Relaxed surfaces of SePd4 (P-421c)

Miller indices refer to the conventional cell with roughly a = 5.3 Å, c = 5.7 Å. A slab's termination, or an adsorbate's site, needn't be the most stable one. Unless it was free, the lattice is the bulk crystal's, which may come from another functional.

A (112) slab (32 Pd and 8 Se atoms), relaxed in RPBE with the first 20 atoms held:
40
Lattice="7.5733 0 0 0 9.542 0 0 0 22.2251" pbc="T T F"
Pd 1.507 0.385 9.444
Pd 6.066 5.156 9.444
Pd 4.304 2.887 9.811
Pd 3.27 7.658 9.811
Pd 1.507 4.335 10.073
Pd 6.066 9.106 10.073
Pd 7.056 2.274 10.281
Pd 0.517 7.045 10.281
Se 3.787 0.526 10.478
Se 3.787 5.297 10.478
Pd 2.279 2.15 11.747
Pd 5.294 6.921 11.747
Pd 7.056 4.653 12.115
Pd 0.517 9.424 12.115
Pd 5.294 1.33 12.376
Pd 2.279 6.101 12.376
Pd 4.304 4.04 12.584
Pd 3.27 8.811 12.584
Se 0 2.292 12.782
Se 0 7.063 12.782
Pd 5.064 3.112 7.233
Pd 2.509 7.883 7.233
Pd 6.857 0.972 7.699
Pd 0.717 5.743 7.699
Pd 2.213 2.678 7.897
Pd 5.36 7.449 7.897
Pd 4.092 0.531 7.996
Se 7.401 3.412 8.003
Pd 3.481 5.302 7.996
Se 0.173 8.183 8.003
Pd 1.539 3.923 14.05
Pd 6.034 8.694 14.05
Pd 3.38 1.679 14.407
Pd 4.193 6.45 14.407
Pd 6.083 3.106 14.608
Pd 1.49 7.877 14.608
Pd 0.636 1.048 14.754
Pd 6.937 5.819 14.754
Se 3.832 4.089 15.106
Se 3.741 8.86 15.106

A (112) slab (32 Pd and 8 Se atoms), relaxed in RPBE with the first 20 atoms held:
40
Lattice="7.5733 0 0 0 9.542 0 0 0 22.2251" pbc="T T F"
Pd 5.064 3.112 5.983
Pd 2.509 7.883 5.983
Pd 6.857 0.972 6.449
Pd 0.717 5.743 6.449
Pd 2.213 2.678 6.647
Pd 5.36 7.449 6.647
Pd 4.092 0.531 6.746
Pd 3.481 5.302 6.746
Se 7.401 3.412 6.753
Se 0.173 8.183 6.753
Pd 1.507 0.385 8.194
Pd 6.066 5.156 8.194
Pd 4.304 2.887 8.561
Pd 3.27 7.658 8.561
Pd 1.507 4.335 8.823
Pd 6.066 9.106 8.823
Pd 7.056 2.274 9.031
Pd 0.517 7.045 9.031
Se 3.787 0.526 9.228
Se 3.787 5.297 9.228
Pd 2.315 2.192 10.512
Pd 5.258 6.963 10.512
Pd 7.075 4.685 10.797
Pd 0.499 9.456 10.797
Pd 5.331 1.389 11.101
Pd 2.242 6.16 11.101
Pd 4.272 4.132 11.406
Pd 3.302 8.903 11.406
Se 0.044 2.381 11.529
Se 7.529 7.152 11.529
Pd 1.551 4.001 12.816
Pd 6.022 8.772 12.816
Pd 3.437 1.749 13.172
Pd 4.136 6.52 13.172
Pd 0.687 1.083 13.448
Pd 6.104 3.144 13.352
Pd 6.887 5.854 13.448
Pd 1.469 7.915 13.352
Se 3.854 4.147 13.91
Se 3.719 8.918 13.91

A (112) slab with C added as an adsorbate (1 C, 32 Pd and 8 Se atoms), relaxed in RPBE with the first 20 atoms held:
41
Lattice="7.5733 0 0 0 9.542 0 0 0 22.2251" pbc="T T F"
Se 3.832 4.089 5.869
Se 3.741 8.86 5.869
Pd 0.636 1.048 6.221
Pd 6.937 5.819 6.221
Pd 6.083 3.106 6.367
Pd 1.49 7.877 6.367
Pd 3.38 1.679 6.568
Pd 4.193 6.45 6.568
Pd 1.539 3.923 6.925
Pd 6.034 8.694 6.925
Se 0 2.292 8.194
Se 0 7.063 8.194
Pd 4.304 4.04 8.391
Pd 3.27 8.811 8.391
Pd 5.294 1.33 8.599
Pd 2.279 6.101 8.599
Pd 7.056 4.653 8.86
Pd 0.517 9.424 8.86
Pd 2.279 2.15 9.228
Pd 5.294 6.921 9.228
Se 3.803 5.257 10.449
Se 3.768 0.497 10.498
Pd 7.12 2.33 10.719
Pd 0.463 7.078 10.701
Pd 1.52 4.384 10.939
Pd 6.035 9.099 10.931
Pd 4.305 2.852 11.094
Pd 3.272 7.6 11.124
Pd 1.504 0.281 11.544
Pd 6.068 5.085 11.549
Se 7.563 8.279 12.937
Pd 4.197 0.541 12.957
Se 7.466 3.513 13.027
Pd 2.197 2.557 13.061
Pd 3.296 5.14 13.1
Pd 6.929 1.083 13.294
Pd 0.578 5.891 13.333
Pd 5.243 7.238 13.293
Pd 5.09 3.126 13.686
Pd 2.391 8.152 13.799
C 3.569 6.729 14.036

A (112) slab with C added as an adsorbate (1 C, 32 Pd and 8 Se atoms), relaxed in RPBE with the first 20 atoms held:
41
Lattice="7.5733 0 0 0 9.542 0 0 0 22.2251" pbc="T T F"
Se 3.832 4.089 5.869
Se 3.741 8.86 5.869
Pd 0.636 1.048 6.221
Pd 6.937 5.819 6.221
Pd 6.083 3.106 6.367
Pd 1.49 7.877 6.367
Pd 3.38 1.679 6.568
Pd 4.193 6.45 6.568
Pd 1.539 3.923 6.925
Pd 6.034 8.694 6.925
Se 0 2.292 8.194
Se 0 7.063 8.194
Pd 4.304 4.04 8.391
Pd 3.27 8.811 8.391
Pd 5.294 1.33 8.599
Pd 2.279 6.101 8.599
Pd 7.056 4.653 8.86
Pd 0.517 9.424 8.86
Pd 2.279 2.15 9.228
Pd 5.294 6.921 9.228
Se 3.728 0.485 10.459
Se 3.802 5.26 10.502
Pd 7.15 2.296 10.732
Pd 0.5 7.111 10.746
Pd 1.519 4.332 10.893
Pd 6.026 9.11 10.927
Pd 4.352 2.818 11.111
Pd 3.271 7.627 11.121
Pd 6.082 5.113 11.381
Pd 1.455 0.321 11.691
Se 0.481 3.205 13.016
Pd 3.308 5.258 12.955
Se 7.549 8.204 13.013
Pd 4.096 0.122 13.092
Pd 5.311 7.171 13.112
Pd 0.467 5.661 13.27
Pd 6.629 1.086 13.366
Pd 2.883 2.554 13.532
C 4.733 1.838 13.732
Pd 5.546 3.593 13.653
Pd 2.299 7.733 13.704

A (112) slab (32 Pd and 8 Se atoms), relaxed in RPBE with the first 20 atoms held:
40
Lattice="7.5733 0 0 0 9.542 0 0 0 22.2251" pbc="T T F"
Se 3.832 4.089 5.869
Se 3.741 8.86 5.869
Pd 0.636 1.048 6.221
Pd 6.937 5.819 6.221
Pd 6.083 3.106 6.367
Pd 1.49 7.877 6.367
Pd 3.38 1.679 6.568
Pd 4.193 6.45 6.568
Pd 1.539 3.923 6.925
Pd 6.034 8.694 6.925
Se 0 2.292 8.194
Se 0 7.063 8.194
Pd 4.304 4.04 8.391
Pd 3.27 8.811 8.391
Pd 5.294 1.33 8.599
Pd 2.279 6.101 8.599
Pd 7.056 4.653 8.86
Pd 0.517 9.424 8.86
Pd 2.279 2.15 9.228
Pd 5.294 6.921 9.228
Se 3.631 0.434 10.531
Se 3.945 5.207 10.529
Pd 7.271 2.28 10.821
Pd 1.603 4.411 10.764
Pd 0.301 7.048 10.82
Pd 5.972 9.187 10.763
Pd 4.393 2.737 11.046
Pd 3.178 7.507 11.046
Pd 1.381 0.099 11.643
Pd 6.194 4.87 11.643
Pd 2.17 2.627 12.859
Pd 5.401 7.397 12.853
Pd 3.953 0.363 12.981
Pd 3.627 5.137 12.983
Se 7.347 3.161 13.209
Pd 0.866 5.469 13.25
Se 0.227 7.931 13.208
Pd 6.714 0.699 13.252
Pd 4.96 2.846 13.719
Pd 2.614 7.618 13.723

A (102) slab (24 Pd and 6 Se atoms), relaxed in RPBE with the first 10 atoms held:
30
Lattice="5.3551 0 0 0 12.1822 0 0 0 20.89" pbc="T T F"
Pd 1.977 6.196 9.692
Se 2.678 1.795 9.807
Pd 0.7 3.323 10.011
Pd 1.431 11.806 9.952
Pd 1.246 8.934 10.271
Pd 3.924 10.575 10.619
Pd 3.378 4.004 10.879
Pd 4.109 7.703 10.938
Se 0 5.532 11.083
Pd 4.655 1.131 11.198
Se 2.695 6.335 7.151
Pd 2.045 10.739 7.494
Pd 1.524 4.254 7.593
Pd 0.744 7.843 7.667
Pd 1.31 1.471 7.777
Pd 4.038 2.94 8.064
Pd 3.415 8.448 8.33
Pd 4.189 0.191 8.41
Se 5.242 10.113 8.428
Pd 4.605 5.651 8.578
Pd 1.928 1.676 12.312
Pd 1.512 7.136 12.48
Se 2.565 9.396 12.462
Pd 0.738 11.061 12.56
Pd 1.36 4.387 12.826
Pd 3.988 5.856 13.113
Pd 3.422 11.666 13.223
Pd 4.201 3.073 13.297
Pd 4.723 8.77 13.396
Se 0.017 0.992 13.739

A (102) slab with C added as an adsorbate (1 C, 24 Pd and 6 Se atoms), relaxed in RPBE with the first 15 atoms held:
31
Lattice="5.3551 0 0 0 12.1822 0 0 0 20.89" pbc="T T F"
Se 2.695 6.335 5.901
Pd 2.045 10.739 6.244
Pd 1.524 4.254 6.343
Pd 0.744 7.843 6.417
Pd 1.31 1.471 6.527
Pd 4.038 2.94 6.814
Pd 3.415 8.448 7.08
Pd 4.189 0.191 7.16
Se 5.242 10.113 7.178
Pd 4.605 5.651 7.328
Pd 1.977 6.196 8.442
Se 2.678 1.795 8.557
Pd 1.431 11.806 8.702
Pd 0.7 3.323 8.761
Pd 1.246 8.934 9.021
Pd 3.935 10.454 9.317
Pd 4.065 7.631 9.696
Pd 4.634 1.076 9.835
Pd 3.33 3.976 9.823
Se 0.078 5.616 9.826
Pd 1.673 1.568 11.188
Se 2.607 9.353 11.203
Pd 1.46 7.132 11.26
Pd 0.718 10.904 11.261
C 3.066 4.052 11.84
Pd 1.165 4.252 11.753
Pd 3.451 11.677 11.933
Pd 3.917 5.779 11.977
Pd 4.211 2.545 12.159
Pd 4.661 8.644 12.232
Se 0.203 0.493 12.885

A (102) slab with C added as an adsorbate (1 C, 24 Pd and 6 Se atoms), relaxed in RPBE with the first 15 atoms held:
31
Lattice="5.3551 0 0 0 12.1822 0 0 0 20.89" pbc="T T F"
Se 2.695 6.335 5.901
Pd 2.045 10.739 6.244
Pd 1.524 4.254 6.343
Pd 0.744 7.843 6.417
Pd 1.31 1.471 6.527
Pd 4.038 2.94 6.814
Pd 3.415 8.448 7.08
Pd 4.189 0.191 7.16
Se 5.242 10.113 7.178
Pd 4.605 5.651 7.328
Pd 1.977 6.196 8.442
Se 2.678 1.795 8.557
Pd 1.431 11.806 8.702
Pd 0.7 3.323 8.761
Pd 1.246 8.934 9.021
Pd 3.954 10.456 9.357
Pd 4.104 7.548 9.634
Pd 3.295 3.889 9.765
Pd 4.715 1.13 9.859
Se 0.144 5.598 9.966
Se 2.529 9.517 11.238
Pd 1.549 7.237 11.251
Pd 0.797 11.237 11.302
Pd 1.794 1.932 11.444
C 2.799 3.726 11.749
Pd 3.763 5.556 11.877
Pd 4.76 8.898 11.922
Pd 3.487 11.839 11.959
Pd 4.415 2.712 12.189
Pd 1.118 4.598 12.161
Se 0.175 0.66 13.026

A (102) slab (24 Pd and 6 Se atoms), relaxed in RPBE with the first 15 atoms held:
30
Lattice="5.3551 0 0 0 12.1822 0 0 0 20.89" pbc="T T F"
Se 2.695 6.335 5.901
Pd 2.045 10.739 6.244
Pd 1.524 4.254 6.343
Pd 0.744 7.843 6.417
Pd 1.31 1.471 6.527
Pd 4.038 2.94 6.814
Pd 3.415 8.448 7.08
Pd 4.189 0.191 7.16
Se 5.242 10.113 7.178
Pd 4.605 5.651 7.328
Pd 1.977 6.196 8.442
Se 2.678 1.795 8.557
Pd 1.431 11.806 8.702
Pd 0.7 3.323 8.761
Pd 1.246 8.934 9.021
Pd 3.934 10.415 9.332
Pd 3.384 4.056 9.586
Pd 4.172 7.505 9.561
Pd 4.678 1.132 9.943
Se 0.117 5.481 10.013
Pd 1.95 1.674 11.07
Pd 1.647 7.113 11.237
Se 2.527 9.419 11.235
Pd 0.746 11.107 11.297
Pd 1.501 4.36 11.691
Pd 4.769 8.751 11.913
Pd 3.448 11.656 11.932
Pd 4.251 3.084 12.002
Pd 4.074 5.851 11.96
Se 0.022 1.005 12.499
